Relaxed surfaces of LuMnCoSi2 (P4/nmm)

Miller indices refer to the conventional cell with roughly a = 3.8 Å, c = 9.9 Å. A slab's termination, or an adsorbate's site, needn't be the most stable one. Unless it was free, the lattice is the bulk crystal's, which may come from another functional.

A (001) slab (4 Co, 4 Lu, 4 Mn and 8 Si atoms, net moment 8.4 μB), relaxed in r2SCAN with the first 10 atoms held:
20
Lattice="3.8118 0 0 0 3.8118 0 0 0 34.018" pbc="T T F"
Si 0.953 0.953 12.402
Mn 2.859 0.953 13.799
Mn 0.953 2.859 13.799
Si 2.859 2.859 15.196
Lu 0.953 0.953 16.404
Si 2.859 2.859 17.614
Co 2.859 0.953 18.796
Co 0.953 2.859 18.796
Si 0.953 0.953 19.978
Lu 2.859 2.859 21.188
Si 2.859 2.859 7.744
Co 2.859 0.953 8.842
Co 0.953 2.859 8.842
Si 0.953 0.953 9.977
Lu 2.859 2.859 11.217
Si 0.953 0.953 22.386
Mn 2.859 0.953 23.798
Mn 0.953 2.859 23.798
Si 2.859 2.859 25.278
Lu 0.953 0.953 26.093

A (103) slab (10 Co, 10 Lu, 10 Mn and 20 Si atoms, net moment 28.3 μB), relaxed in r2SCAN:
50
Lattice="3.8118 0 0 0 15.1873 0 0 0 26.5279" pbc="T T F"
Mn 2.859 14.411 7.651
Co 0.953 6.846 7.789
Si 2.859 12.007 7.755
Si 0.953 4.64 8.006
Lu 0.953 9.957 8.293
Lu 2.859 2.547 8.49
Si 2.859 7.737 8.45
Si 0.953 0.311 8.561
Mn 0.953 13.007 8.818
Co 2.859 5.447 8.862
Mn 2.859 11.617 10.139
Co 0.953 3.997 10.161
Si 2.859 9.25 10.342
Si 0.953 1.778 10.509
Lu 0.953 7.014 10.658
Lu 2.859 14.76 10.832
Si 2.859 4.784 11.013
Si 0.953 12.534 11.17
Co 2.859 2.563 11.392
Mn 0.953 10.174 11.391
Co 0.953 1.136 12.645
Mn 2.859 8.73 12.644
Si 2.859 6.371 12.824
Si 0.953 14.113 12.984
Lu 0.953 4.143 13.191
Lu 2.859 11.881 13.337
Si 2.859 1.91 13.544
Si 0.953 9.653 13.704
Mn 0.953 7.293 13.884
Co 2.859 14.887 13.883
Mn 2.859 5.85 15.137
Co 0.953 13.461 15.136
Si 2.859 3.49 15.358
Si 0.953 11.24 15.515
Lu 0.953 1.264 15.696
Lu 2.859 9.01 15.87
Si 2.859 14.246 16.019
Si 0.953 6.774 16.186
Mn 0.953 4.406 16.389
Co 2.859 12.027 16.367
Mn 2.859 3.017 17.71
Co 0.953 10.577 17.666
Si 2.859 0.525 17.967
Lu 0.953 13.477 18.038
Si 0.953 8.286 18.078
Lu 2.859 6.067 18.235
Si 2.859 11.383 18.521
Co 2.859 9.178 18.739
Si 0.953 4.017 18.773
Mn 0.953 1.612 18.877

A (104) slab (10 Co, 10 Lu, 10 Mn and 20 Si atoms, net moment 23.9 μB), relaxed in r2SCAN with the first 18 atoms held:
50
Lattice="3.8118 0 0 0 18.2309 0 0 0 25.8119" pbc="T T F"
Mn 0.953 3.088 11.799
Co 0.953 12.203 11.799
Si 0.953 5.448 11.923
Lu 2.859 7.704 11.888
Si 0.953 9.961 11.856
Si 2.859 17.365 12.721
Mn 2.859 1.494 12.844
Co 2.859 10.609 12.844
Si 2.859 12.851 12.788
Lu 0.953 15.109 12.755
Si 0.953 6.773 13.945
Co 0.953 9.015 13.889
Mn 0.953 18.131 13.889
Si 0.953 2.26 14.013
Lu 2.859 4.516 13.978
Lu 0.953 11.921 14.845
Si 2.859 14.177 14.81
Si 2.859 9.663 14.877
Co 0.953 0.307 7.769
Si 0.953 16.351 7.816
Si 2.859 5.415 8.445
Si 2.859 1.081 8.543
Lu 0.953 3.309 8.697
Mn 2.859 7.817 8.674
Co 2.859 17.019 8.707
Mn 0.953 6.253 9.654
Si 0.953 8.77 9.73
Si 0.953 13.159 9.734
Co 0.953 15.38 9.766
Lu 2.859 10.99 9.954
Lu 0.953 0.083 10.647
Si 2.859 2.327 10.629
Co 2.859 13.783 10.747
Si 2.859 16.022 10.694
Mn 2.859 4.694 10.755
Co 2.859 7.425 14.906
Mn 2.859 16.554 14.94
Lu 2.859 1.279 15.921
Co 0.953 5.824 15.987
Mn 0.953 14.969 15.974
Si 0.953 3.511 16.085
Si 0.953 17.392 16.192
Lu 0.953 8.638 16.769
Co 2.859 4.293 16.85
Si 2.859 6.497 16.961
Si 2.859 10.855 17.001
Mn 2.859 13.369 17.069
Lu 2.859 16.221 17.916
Mn 0.953 11.802 18.057
Si 0.953 14.206 18.297
